Relaxed crystal structures

CaGaSn (P63/mmc), relaxed in r2SCAN:
{"group": "P6_3/mmc", "cell": {"a": 4.468, "c": 17.748}, "sites": [["Ca", "2a", 0, 0, 0], ["Ca", "2b", 0, 0, 0.25], ["Ga", "4f", "1/3", "2/3", 0.1665], ["Sn", "4f", "2/3", "1/3", 0.1147]]}

CaTl2Sn (P4/mmm), relaxed in r2SCAN:
{"group": "P4/mmm", "cell": {"a": 4.747, "c": 4.926}, "sites": [["Ca", "1a", 0, 0, 0], ["Sn", "1c", 0.5, 0.5, 0], ["Tl", "2e", 0, 0.5, 0.5]]}

CaIn2Sn (P4/mmm), relaxed in r2SCAN:
{"group": "P4/mmm", "cell": {"a": 4.626, "c": 4.872}, "sites": [["Ca", "1a", 0, 0, 0], ["Sn", "1c", 0.5, 0.5, 0], ["In", "2e", 0, 0.5, 0.5]]}

CaMgIn4Sn2 (P4/mmm), relaxed in r2SCAN:
{"group": "P4/mmm", "cell": {"a": 4.579, "c": 9.698}, "sites": [["Ca", "1a", 0, 0, 0], ["Mg", "1b", 0, 0, 0.5], ["Sn", "1c", 0.5, 0.5, 0], ["Sn", "1d", 0.5, 0.5, 0.5], ["In", "4i", 0, 0.5, 0.2577]]}

YCdInSn (Pmmm), relaxed in r2SCAN:
{"group": "Pmmm", "cell": {"a": 4.466, "b": 4.538, "c": 4.811}, "sites": [["Y", "1a", 0, 0, 0], ["Sn", "1f", 0.5, 0.5, 0], ["In", "1d", 0.5, 0, 0.5], ["Cd", "1g", 0, 0.5, 0.5]]}

CaIn2Sn (P4/mmm), relaxed in PBEsol:
{"group": "P4/mmm", "cell": {"a": 4.586, "c": 4.795}, "sites": [["Ca", "1a", 0, 0, 0], ["Sn", "1c", 0.5, 0.5, 0], ["In", "2e", 0, 0.5, 0.5]]}

CaCdSn2 (P4/mmm), relaxed in PBEsol:
{"group": "P4/mmm", "cell": {"a": 4.701, "c": 4.466}, "sites": [["Ca", "1a", 0, 0, 0], ["Cd", "1c", 0.5, 0.5, 0], ["Sn", "2e", 0, 0.5, 0.5]]}

SrIn2Sn (P4/mmm), relaxed in r2SCAN:
{"group": "P4/mmm", "cell": {"a": 4.781, "c": 4.944}, "sites": [["Sr", "1a", 0, 0, 0], ["Sn", "1c", 0.5, 0.5, 0], ["In", "2e", 0, 0.5, 0.5]]}

CaCdIn4Sn2 (P4/mmm), relaxed in r2SCAN:
{"group": "P4/mmm", "cell": {"a": 4.747, "c": 9.308}, "sites": [["Ca", "1a", 0, 0, 0], ["Cd", "1c", 0.5, 0.5, 0], ["Sn", "1b", 0, 0, 0.5], ["Sn", "1d", 0.5, 0.5, 0.5], ["In", "4i", 0, 0.5, 0.2498]]}

CaSn (P4/mmm), relaxed in r2SCAN:
{"group": "P4/mmm", "cell": {"a": 3.482, "c": 4.568}, "sites": [["Ca", "1a", 0, 0, 0], ["Sn", "1d", 0.5, 0.5, 0.5]]}

MgSn (P4/mmm), relaxed in PBEsol:
{"group": "P4/mmm", "cell": {"a": 3.315, "c": 4.223}, "sites": [["Mg", "1a", 0, 0, 0], ["Sn", "1d", 0.5, 0.5, 0.5]]}

CaIn2Sn (I4/mmm), relaxed in r2SCAN:
{"group": "I4/mmm", "cell": {"a": 4.56, "c": 10.099}, "sites": [["Ca", "2a", 0, 0, 0], ["Sn", "2b", 0, 0, 0.5], ["In", "4d", 0, 0.5, 0.25]]}
